Relaxed structures from a DFT study of the aqueous cleavage of the Si-C bond of Si(OH)3-CH2NH2 (a cluster model of a low-k film, as made or after a plasma) by OH⁻; 3 further explicit waters

They can include metastable forms and fragments. Learned potentials proposed many of the starting structures.

The reactants' complex (1 C, 14 H, 1 N, 7 O and 1 Si atoms, charge -1, singlet), relaxed in B3LYP-D4 in a continuum of water:
24
pbc="F F F"
N -0.901 0.949 -1.945
C 0.479 0.421 -2.038
Si 1.407 0.497 -0.396
O 0.887 1.857 0.423
O 1.301 -0.819 0.499
O 2.975 0.851 -0.862
O -1.308 1.17 1.999
O -0.628 -2.548 0.214
O -2.367 -0.368 -0.043
O 0.585 -0.596 3.004
H -1.353 0.931 -2.861
H -0.882 1.93 -1.659
H 1.07 0.946 -2.814
H 0.426 -0.634 -2.357
H 0.09 1.716 0.988
H 0.149 -1.899 0.275
H 3.659 0.716 -0.189
H -0.739 0.529 2.485
H -1.866 0.116 -0.775
H -0.514 -3.004 -0.633
H -1.76 0.618 1.312
H -1.859 -1.204 0.062
H 0.899 -0.708 2.046
H 0.251 -1.467 3.265

The products' complex (1 C, 14 H, 1 N, 7 O and 1 Si atoms, charge -1, singlet), relaxed in B3LYP-D4 in a continuum of water:
24
pbc="F F F"
N 0.476 0.505 -2.77
C -0.082 1.626 -2.001
Si -0.235 -1.495 0.234
O -1.75 -0.814 0.24
O 0.851 -0.641 1.021
O 0.109 -1.766 -1.353
O 3.035 0.15 -0.21
O -0.336 -3.008 0.937
O 0.219 1.14 2.772
O -2.413 0.555 2.553
H 0.045 0.46 -3.696
H 1.475 0.649 -2.932
H 0.4 1.668 -1.014
H -1.158 1.462 -1.84
H -2.027 -0.362 1.072
H 0.492 0.425 2.096
H 0.25 -0.932 -1.918
H 2.189 -0.167 0.237
H 2.928 -0.098 -1.14
H -1.008 -3.603 0.575
H 0.636 0.879 3.606
H 0.05 2.606 -2.493
H -2.673 -0.044 3.269
H -1.471 0.804 2.754

An intermediate (1 C, 14 H, 1 N, 7 O and 1 Si atoms, charge -1, singlet), relaxed in B3LYP-D4 in a continuum of water:
24
pbc="F F F"
N -0.009 1.894 -1.634
C 0.881 0.691 -1.494
Si -0.063 -0.865 -0.71
O 1.369 -1.765 -1.047
O -1.283 -0.626 -1.914
O -0.86 -2.453 -0.269
O -0.293 -0.197 0.785
O -1.769 -1.369 2.528
O -0.802 2.285 1.055
O 1.914 -0.046 2.21
H 0.437 2.683 -2.118
H -0.853 1.64 -2.161
H 1.262 0.47 -2.503
H 1.736 1.005 -0.877
H 1.262 -2.683 -0.759
H -1.977 -1.296 -1.834
H -1.334 -2.376 0.571
H -0.322 2.231 -0.696
H -1.164 -1.802 3.147
H -1.162 -0.893 1.851
H -0.097 2.665 1.6
H -0.589 1.275 0.996
H 1.085 -0.115 1.637
H 2.632 -0.351 1.637
